Relaxed surfaces of TiSi7C8 (P3m1)

Miller indices refer to the conventional cell with roughly a = 6.2 Å, c = 5.1 Å. A slab's termination, or an adsorbate's site, needn't be the most stable one. Unless it was free, the lattice is the bulk crystal's, which may come from another functional.

A (10-10) slab (16 C, 14 Si and 2 Ti atoms), relaxed in r2SCAN with the first 16 atoms held:
32
Lattice="5.0694 0 0 0 6.2353 0 0 0 23.7044" pbc="T T F"
Si 0.001 1.561 10.053
C 3.169 1.555 10.057
Si 0.001 4.674 10.053
C 3.169 4.68 10.057
C 0.656 3.118 10.852
Si 2.533 3.118 10.933
C 0.632 0 10.955
Si 2.54 0 10.955
C 3.169 0 12.75
Si 0.001 0 12.757
Ti 0.047 3.118 12.754
C 3.047 3.118 12.754
C 0.656 1.47 13.706
Si 2.533 1.54 13.665
Si 2.533 4.695 13.665
C 0.656 4.766 13.706
Ti 0.034 0 7.156
C 3.224 0 7.431
C 3.234 3.118 7.501
Si 4.962 3.118 7.7
Si 2.595 1.549 8.225
Si 2.595 4.686 8.225
C 0.69 1.57 8.255
C 0.69 4.665 8.255
Si 0.072 1.541 15.534
C 3.241 1.551 15.498
Si 0.072 4.695 15.534
C 3.241 4.684 15.498
Si 2.437 0 16.112
Si 2.444 3.118 16.078
C 0.719 3.118 16.203
C 0.714 0 16.292

A (11-20) slab (32 C, 28 Si and 4 Ti atoms), relaxed in r2SCAN:
64
Lattice="5.0694 0 0 0 10.7998 0 0 0 27.1785" pbc="T T F"
C 0.708 0.886 7.381
C 3.257 2.636 7.466
Si 2.432 1.062 7.6
Si 4.991 2.478 7.613
Ti 0.039 5.571 8.732
C 0.676 3.63 8.843
Si 0.03 10.737 8.829
Si 2.581 3.661 8.867
C 3.2 10.742 8.874
C 3.217 5.393 8.983
C 0.671 9.017 9.058
Si 2.411 9.116 9.221
C 0.635 0.989 10.337
Si 5.064 2.749 10.429
Si 2.512 0.946 10.464
C 3.159 2.722 10.465
C 0.645 6.298 10.505
Si 2.552 6.272 10.464
Si 0.012 8.067 10.495
C 3.186 8.068 10.511
C 0.624 3.601 12.005
Si 2.529 3.603 12.015
C 3.156 5.395 12.047
Si 5.057 5.392 12.015
Ti 0.049 10.784 11.989
C 3.032 10.784 12.012
C 0.643 8.857 12.076
Si 2.514 8.959 12.078
Si 5.058 2.676 13.55
C 0.635 6.321 13.516
Si 2.517 0.898 13.597
C 3.157 2.687 13.558
Si 2.517 6.298 13.582
C 3.157 8.087 13.62
Si 5.058 8.076 13.629
C 0.635 0.921 13.662
C 0.643 3.457 15.102
Si 2.514 3.56 15.1
C 3.156 10.795 15.131
Ti 0.049 5.384 15.189
C 3.032 5.384 15.167
C 0.624 9.001 15.173
Si 2.529 9.003 15.164
Si 5.057 10.792 15.163
C 0.645 0.898 16.673
Si 2.552 0.872 16.715
Si 0.012 2.667 16.683
C 3.186 2.668 16.667
Si 2.512 6.346 16.715
C 3.159 8.122 16.714
Si 5.064 8.149 16.75
C 0.635 6.389 16.842
Si 2.411 3.717 17.957
C 0.671 3.617 18.121
C 3.217 10.793 18.196
Si 0.03 5.337 18.35
C 3.2 5.342 18.305
C 0.676 9.03 18.335
Si 2.581 9.061 18.312
Ti 0.039 0.171 18.447
Si 2.432 6.462 19.578
Si 4.991 7.878 19.566
C 3.257 8.036 19.713
C 0.708 6.286 19.798

A (10-10) slab (16 C, 14 Si and 2 Ti atoms), relaxed in r2SCAN with the first 16 atoms held:
32
Lattice="5.0694 0 0 0 6.2353 0 0 0 23.7527" pbc="T T F"
C 3.169 3.118 10.047
Ti 0.047 0 10.051
C 3.047 0 10.051
Si 0.001 3.118 10.054
C 0.656 1.648 11.003
Si 2.533 1.578 10.962
C 0.656 4.587 11.003
Si 2.533 4.658 10.962
Si 0.001 1.561 12.75
Si 0.001 4.674 12.75
C 3.169 1.555 12.754
C 3.169 4.68 12.754
C 0.656 3.118 13.548
Si 2.533 3.118 13.629
C 0.632 0 13.651
Si 2.54 0 13.651
C 3.307 1.571 7.514
C 3.307 4.664 7.514
Si 5.032 1.563 7.596
Si 5.032 4.672 7.596
C 0.79 0 7.998
Si 2.639 0 8.162
C 0.746 3.118 8.225
Si 2.635 3.118 8.208
Si 0.047 0 15.515
C 3.225 0 15.454
C 3.092 3.118 15.49
Ti 0.097 3.118 15.572
Si 2.402 1.532 16.081
Si 2.402 4.703 16.081
C 0.7 1.46 16.385
C 0.7 4.775 16.385

A (21-30) slab (48 C, 42 Si and 6 Ti atoms), relaxed in r2SCAN with the first 32 atoms held:
96
Lattice="5.0694 0 0 0 16.497 0 0 0 26.2893" pbc="T T F"
Si 0.001 6.484 11.436
C 3.169 6.476 11.437
Si 0.001 14.729 11.439
C 3.169 14.731 11.432
C 0.632 4.713 11.776
Si 2.54 4.713 11.776
Si 2.533 12.976 11.793
C 0.656 13.029 11.854
Ti 0.047 1.178 12.457
C 3.047 1.178 12.457
Si 0.001 9.425 12.455
C 3.169 9.43 12.46
C 0.656 7.693 12.7
Si 2.533 7.666 12.776
C 0.656 15.807 12.816
Si 2.533 15.886 12.801
Si 0.001 4.123 13.48
C 3.169 4.126 13.473
Si 0.001 12.375 13.477
C 3.169 12.368 13.478
Si 2.533 2.371 13.834
C 0.632 10.605 13.817
Si 2.54 10.605 13.817
C 0.656 2.424 13.895
Ti 0.047 7.07 14.498
C 3.047 7.07 14.498
Si 0.001 15.317 14.496
C 3.169 15.322 14.501
C 0.656 13.585 14.741
Si 2.533 5.281 14.842
Si 2.533 13.558 14.817
C 0.656 5.202 14.857
C 3.272 2.924 7.477
C 3.296 11.128 7.467
Si 5.03 11.045 7.579
C 0.729 1.197 7.731
Si 5.006 2.799 7.653
C 0.739 9.435 7.799
Si 2.458 1.401 7.923
Si 2.481 9.626 7.964
Ti 0.055 6.015 8.174
C 3.232 5.897 8.443
C 0.756 12.481 8.39
C 3.274 14.115 8.526
Si 2.606 12.422 8.6
Si 5.006 14.094 8.58
C 0.691 4.143 8.673
Si 2.599 4.178 8.677
Si 0.034 0.58 9.34
C 3.205 0.564 9.4
Si 0.026 8.804 9.409
C 3.201 8.797 9.436
Si 2.567 7.039 9.729
C 0.685 15.333 9.735
Si 2.578 15.315 9.719
C 0.661 7.081 9.773
Ti 0.06 11.815 10.345
Si 0.003 3.571 10.393
C 3.17 3.555 10.425
C 3.026 11.785 10.406
C 0.655 1.818 10.638
Si 2.538 1.798 10.745
C 0.644 9.933 10.787
Si 2.53 10.01 10.787
Si 0.014 1.784 15.539
C 3.175 1.784 15.513
Si 0.007 10.016 15.52
C 3.172 10.032 15.508
C 0.631 0.018 15.843
Si 2.528 0.037 15.806
Si 2.521 8.28 15.851
C 0.643 8.315 15.963
C 3.205 4.701 16.528
Si 0.029 4.691 16.552
Ti 0.076 12.994 16.634
C 3.068 12.963 16.554
C 0.661 2.965 16.844
Si 2.559 2.96 16.895
C 0.691 11.095 16.928
Si 2.557 11.181 16.92
Si 2.417 5.951 17.607
C 3.209 7.607 17.608
Si 2.403 14.292 17.633
C 3.211 15.948 17.555
Si 0.035 15.972 17.617
Si 0.041 7.595 17.663
C 0.684 5.877 17.798
C 0.692 14.292 17.942
Si 4.994 10.291 18.381
C 3.226 2.398 18.539
C 3.26 10.498 18.493
Si 2.443 0.795 18.593
Si 2.435 8.928 18.664
C 0.697 0.68 18.831
Ti 0.112 2.517 18.755
C 0.714 8.784 18.925

A (0001) slab (24 C, 21 Si and 3 Ti atoms), relaxed in r2SCAN with the first 16 atoms held:
48
Lattice="6.2353 0 0 -3.1176 5.3999 0 0 0 28.0064" pbc="T T F"
Si -1.556 2.701 12.419
Si 1.556 2.701 12.419
Si 0 5.397 12.419
Ti 0 0 12.465
C 3.118 1.8 13.05
C 0 1.903 13.074
C -1.47 4.448 13.074
C 1.47 4.448 13.074
Si 0 1.822 14.951
Si 3.118 1.8 14.958
Si -1.54 4.489 14.951
Si 1.54 4.489 14.951
C 0 0 15.466
C 3.118 0.005 15.587
C 1.563 2.698 15.587
C 4.673 2.698 15.587
Ti 0 0 7.147
Si 3.118 0.053 7.361
Si 1.605 2.673 7.361
Si 4.631 2.673 7.361
C 0 1.861 7.924
C -1.506 4.47 7.924
C 1.506 4.47 7.924
C 3.118 1.8 8.078
Si 0 1.805 9.861
Si 3.118 1.8 9.941
Si -1.555 4.498 9.861
Si 1.555 4.498 9.861
C 0 0 10.382
C -1.552 2.704 10.501
C 1.552 2.704 10.501
C 0 5.392 10.501
Si 3.118 0.006 17.484
Si 1.564 2.697 17.484
Si 4.672 2.697 17.484
Ti 0 0 17.705
C 3.118 1.8 18.052
C 0 1.932 18.092
C -1.444 4.434 18.092
C 1.444 4.434 18.092
Si 3.118 1.8 20.005
Si 0 1.815 20.065
Si -1.546 4.493 20.065
Si 1.546 4.493 20.065
C 0 0 20.217
C 3.118 0.009 20.42
C 1.567 2.695 20.42
C 4.668 2.695 20.42
